Relaxed surfaces of SnMgGaCu3O6 (C2)

Miller indices refer to the conventional cell with roughly a = 5.3 Å, b = 9.2 Å, c = 6.0 Å, beta = 107.2°. A slab's termination, or an adsorbate's site, needn't be the most stable one. Unless it was free, the lattice is the bulk crystal's, which may come from another functional.

A (100) slab (15 Cu, 5 Ga, 5 Mg, 30 O and 5 Sn atoms), relaxed in r2SCAN:
60
Lattice="6.0066 0 0 0 9.2352 0 0 0 25.7045" pbc="T T F"
O 1.284 7.711 7.183
O 1.312 1.597 7.291
O 1.262 4.512 7.284
Sn 0.195 0.002 7.825
Cu 3.085 1.607 7.779
Cu 3.002 4.458 7.826
Mg 0.217 6.112 7.781
Cu 3.01 7.795 7.81
Ga 0.255 3.095 7.885
O 4.895 1.597 8.136
O 4.811 4.532 8.247
O 4.801 7.743 8.274
O 0.464 3.071 9.808
O 0.427 6.214 9.827
O 0.446 9.187 9.845
Mg 5.199 1.538 10.31
Sn 5.185 4.628 10.289
Cu 2.2 6.233 10.328
Ga 5.208 7.696 10.291
Cu 2.205 3.094 10.388
Cu 2.214 9.145 10.356
O 3.978 6.223 10.797
O 3.987 9.173 10.822
O 3.956 3.088 10.912
O 5.656 4.566 12.316
O 5.684 7.709 12.252
O 5.651 1.586 12.36
Cu 1.421 1.601 12.852
Ga 4.424 3.085 12.852
Cu 1.421 4.543 12.852
Mg 4.424 6.16 12.852
Cu 1.421 7.713 12.852
Sn 4.424 9.232 12.852
O 3.198 1.586 13.345
O 3.192 4.566 13.389
O 3.165 7.709 13.452
O 4.892 3.088 14.792
O 4.871 6.223 14.907
O 4.861 9.173 14.882
Cu 0.637 3.094 15.316
Cu 0.628 9.145 15.348
Mg 3.65 1.538 15.395
Sn 3.664 4.628 15.416
Cu 0.642 6.233 15.377
Ga 3.64 7.696 15.414
O 2.378 3.071 15.897
O 2.415 6.214 15.878
O 2.395 9.187 15.859
O 4.048 7.743 17.43
O 4.038 4.532 17.457
O 3.954 1.597 17.569
Ga 2.586 3.095 17.819
Sn 2.647 0.002 17.88
Cu 5.764 1.607 17.926
Cu 5.846 4.458 17.879
Mg 2.624 6.112 17.923
Cu 5.838 7.795 17.894
O 1.53 1.597 18.414
O 1.58 4.512 18.421
O 1.558 7.711 18.522

A (13-1) slab (15 Cu, 5 Ga, 5 Mg, 30 O and 5 Sn atoms), relaxed in r2SCAN with the first 18 atoms held:
60
Lattice="6.7449 0 0 2.5375 8.2203 0 0 0 25.7204" pbc="T T F"
O 1.777 0.976 10.841
O 7.16 3.617 10.816
O 5.77 6.403 10.92
O 6.33 1.501 12.254
O 4.915 4.32 12.334
O 3.566 6.967 12.355
Cu 4.775 0.669 12.787
Sn 1.402 0.719 12.861
Cu 3.372 3.493 12.911
Mg 6.745 3.459 12.86
Cu 1.97 6.211 12.878
Ga 5.342 6.199 12.86
O 7.119 5.446 13.388
O 5.757 8.087 13.363
O 1.83 2.652 13.467
O 4.928 5.97 14.8
O 0.975 0.569 14.881
O 6.37 3.216 14.902
O 4.919 0.769 7.192
O 3.472 3.628 7.289
O 2.113 6.222 7.292
Cu 5.919 8.132 7.73
Mg 5.125 2.673 7.798
Sn 9.138 8.15 7.827
Cu 1.957 2.79 7.854
Ga 3.721 5.353 7.885
Cu 7.261 5.501 7.854
O 4.291 7.325 8.126
O 7.134 1.901 8.296
O 5.649 4.714 8.264
O 4.975 2.494 9.843
O 3.517 5.287 9.806
O 8.874 8.063 9.844
Ga 6.755 1.737 10.301
Cu 1.971 4.44 10.323
Sn 5.355 4.473 10.309
Mg 3.968 7.228 10.308
Cu 3.376 1.74 10.354
Cu 7.325 7.24 10.413
Cu 3.371 5.135 15.308
Ga 1.399 2.449 15.412
Cu 4.772 2.445 15.359
Sn 6.729 5.179 15.416
Mg 5.306 7.913 15.417
Cu 8.697 7.978 15.392
O 3.182 1.673 15.867
O 1.815 4.334 15.873
O 7.144 7.145 15.922
O 1.065 2.242 17.413
O 6.344 5.072 17.461
O 5.034 7.73 17.599
Cu 6.245 1.375 17.84
Ga 6.96 7.006 17.841
Sn 2.977 1.522 17.888
Cu 4.771 4.201 17.914
Mg 1.58 4.316 17.919
Cu 3.356 6.993 17.959
O 4.686 0.597 18.431
O 8.518 6.211 18.426
O 3.248 3.379 18.531

A (010) slab (9 Cu, 3 Ga, 3 Mg, 18 O and 3 Sn atoms), relaxed in r2SCAN with the first 12 atoms held:
36
Lattice="5.3314 0 0 -1.7828 5.7359 0 0 0 26.6958" pbc="T T F"
Ga 2.666 0 11.778
O 4.383 1.027 11.792
Cu -0.891 2.868 11.8
O -0.834 4.709 11.792
Cu 1.774 2.868 13.229
Sn 0 0 13.318
O 1.796 1.026 13.255
O 1.753 4.71 13.255
Mg 2.666 0 14.856
O 4.486 1.026 14.905
Cu -0.891 2.868 14.918
O -0.938 4.71 14.905
O 1.546 1.007 7.156
O 2.002 4.729 7.156
Cu 1.774 2.868 7.283
Ga 0 0 7.401
Sn 2.666 0 8.639
O 4.429 1.052 8.696
O -0.88 4.684 8.696
Cu -0.891 2.868 8.793
O 1.821 1.021 10.247
O 1.728 4.715 10.247
Mg 0 0 10.308
Cu 1.774 2.868 10.269
Ga 0 0 16.398
O 1.717 1.018 16.403
Cu 1.774 2.868 16.446
O 1.831 4.718 16.403
O 4.441 1.051 17.838
Cu -0.891 2.868 17.77
O -0.892 4.685 17.838
Sn 2.666 0 18.025
Mg 0 0 19.316
Cu 1.774 2.868 19.302
O 1.64 1.054 19.43
O 1.908 4.682 19.43
